Relaxed structures: ZrRhAs

One point defect at a time was put into ZrRhAs: As-on-Rh antisite; Zr-on-Rh antisite. The perfect cell has 24 atoms. Its lattice was held, and the atoms relaxed.

ZrRhAs (F-43m), relaxed in PBEsol (VASP):
{"group": "F-43m", "cell": {"a": 6.035}, "sites": [["As", "4b", 0, 0, 0.5], ["Rh", "4d", 0.25, 0.25, 0.75], ["Zr", "4a", 0, 0, 0]]}

ZrRhAs (F-43m), relaxed in r2SCAN-L (VASP):
{"group": "F-43m", "cell": {"a": 6.098}, "sites": [["As", "4b", 0, 0, 0.5], ["Rh", "4d", 0.25, 0.25, 0.75], ["Zr", "4a", 0, 0, 0]]}

A neutral As-on-Rh antisite in ZrRhAs (F-43m), 24-atom cell, relaxed in PBEsol (VASP):
24
Lattice="0 6.0349 6.0349 6.0349 0 6.0349 6.0349 6.0349 0" pbc="T T T"
As 6.225 6.076 2.822
As 2.955 2.866 2.955
Zr 6.03 8.968 3.013
Zr 5.803 3.138 3.245
As 4.532 5.248 4.525
Rh 7.58 7.506 4.568
Zr 3.245 3.14 5.803
As 9.084 5.977 5.997
Zr 3.013 8.967 6.03
Zr 6.003 11.993 6.003
As 6.088 2.856 6.088
As 6.069 9.027 6.069
As 2.824 6.072 6.223
Zr 6.193 6.143 6.193
Rh 7.536 4.426 7.536
Rh 10.512 7.499 7.504
Rh 7.541 10.458 7.543
Rh 4.567 7.504 7.58
Zr 8.894 6.127 8.893
As 9.011 9.021 9.012
As 5.997 5.976 9.084
Zr 9.078 11.997 9.079
Rh 7.504 7.497 10.512
Rh 10.557 10.46 10.557

A neutral As-on-Rh antisite in ZrRhAs (F-43m), 24-atom cell, relaxed in r2SCAN-L (VASP):
24
Lattice="0 6.0983 6.0983 6.0983 0 6.0983 6.0983 6.0983 0" pbc="T T T"
As 6.298 6.143 2.845
As 2.993 2.888 2.993
Zr 6.099 9.062 3.041
Zr 5.872 3.17 3.271
As 4.589 5.318 4.56
Rh 7.667 7.593 4.625
Zr 3.267 3.176 5.877
As 6.146 2.88 6.146
As 9.178 6.033 6.061
Zr 3.04 9.057 6.099
As 6.126 9.12 6.13
Zr 6.067 12.119 6.069
As 2.85 6.125 6.292
Zr 6.256 6.214 6.256
Rh 7.616 4.477 7.615
Rh 10.614 7.586 7.576
Rh 7.616 10.556 7.625
Rh 4.621 7.586 7.664
Zr 8.987 6.202 8.987
As 9.11 9.115 9.113
As 6.06 6.032 9.179
Zr 9.171 12.122 9.173
Rh 7.577 7.581 10.617
Rh 10.667 10.564 10.669

A neutral Zr-on-Rh antisite in ZrRhAs (F-43m), 24-atom cell, spin-polarized, relaxed in PBEsol (VASP):
{"group": "F-43m", "cell": {"a": 12.07}, "sites": [["As", "16e", 0.125, 0.125, 0.875], ["As", "16e", 0.1279, 0.1279, 0.3721], ["Rh", "4c", 0.25, 0.25, 0.25], ["Rh", "24f", 0, 0, 0.2495], ["Zr", "4d", 0.25, 0.25, 0.75], ["Zr", "16e", 0.1148, 0.1148, 0.6148], ["Zr", "16e", 0.1237, 0.1237, 0.1237]]}
